Relaxed point defects in ZnMoN2 (P63mc)

Each is one defect in a periodic cell, named by the atoms that it adds and removes. Nearby atoms may have rearranged, and its site needn't be the most stable one. Unless it was free, the lattice is the bulk crystal's, which may come from another functional.

One interstitial B atom (BMo18N36Zn18), relaxed in r2SCAN with the lattice free:
73
Lattice="4.3615 7.5544 0 4.3615 -7.5544 -0.0001 -0.0001 0.0001 -11.563" pbc="T T T"
Zn 4.363 -5.899 -11.499
Zn 1.436 -0.829 -11.499
Zn 7.29 -0.829 -11.499
N 4.363 -4.203 -10.281
N 2.905 -1.678 -10.281
N 5.821 -1.678 -10.281
N 4.363 0.842 -10.279
N 2.912 3.355 -10.279
N 5.814 3.355 -10.279
N 1.483 0.854 -10.222
N 7.243 0.854 -10.222
N 4.363 5.843 -10.222
Mo 4.363 -5.874 -8.911
Mo 2.909 -3.359 -8.939
Mo 5.817 -3.359 -8.939
Mo 1.458 -0.842 -8.911
Mo 4.363 -0.841 -8.939
Mo 7.268 -0.842 -8.911
Mo 2.915 1.681 -8.922
Mo 5.811 1.681 -8.922
Mo 4.363 4.189 -8.922
N 4.363 -4.188 -7.715
N 2.918 -1.685 -7.715
N 5.808 -1.685 -7.715
N 1.461 0.841 -7.705
N 4.363 0.831 -7.709
N 7.265 0.841 -7.705
N 2.902 3.36 -7.709
N 5.824 3.36 -7.709
N 4.363 5.868 -7.705
Zn 4.363 -4.187 -5.829
Zn 2.918 -1.685 -5.829
Zn 5.808 -1.685 -5.829
Zn 1.455 0.838 -5.841
Zn 4.363 0.83 -5.825
Zn 7.271 0.838 -5.841
Zn 2.902 3.36 -5.825
Zn 5.824 3.36 -5.825
Zn 4.363 5.875 -5.841
N 4.363 -5.862 -4.539
N 2.925 -3.349 -4.485
N 5.801 -3.349 -4.485
N 4.363 -0.859 -4.485
N 1.469 -0.848 -4.539
N 7.258 -0.848 -4.539
N 2.915 1.681 -4.514
N 5.811 1.681 -4.514
N 4.363 4.189 -4.514
Mo 4.363 -4.195 -3.159
Mo 2.911 -1.681 -3.158
Mo 5.815 -1.681 -3.159
Mo 4.363 0.832 -3.162
Mo 1.481 0.853 -3.221
Mo 7.245 0.853 -3.221
Mo 2.904 3.36 -3.162
Mo 5.822 3.36 -3.162
Mo 4.363 5.845 -3.221
N 4.363 -6.008 -1.903
N 2.915 -3.355 -1.93
N 5.811 -3.355 -1.93
N 1.342 -0.775 -1.903
N 4.363 -0.847 -1.93
N 7.384 -0.775 -1.903
N 2.903 1.674 -1.948
N 5.823 1.674 -1.948
N 4.363 4.203 -1.948
B 0.002 -0.001 -1.472
Zn 2.9 -3.364 -0.023
Zn 5.826 -3.364 -0.023
Zn 4.363 -0.83 -0.023
Zn 2.907 1.676 -0.027
Zn 5.82 1.676 -0.027
Zn 4.363 4.199 -0.027
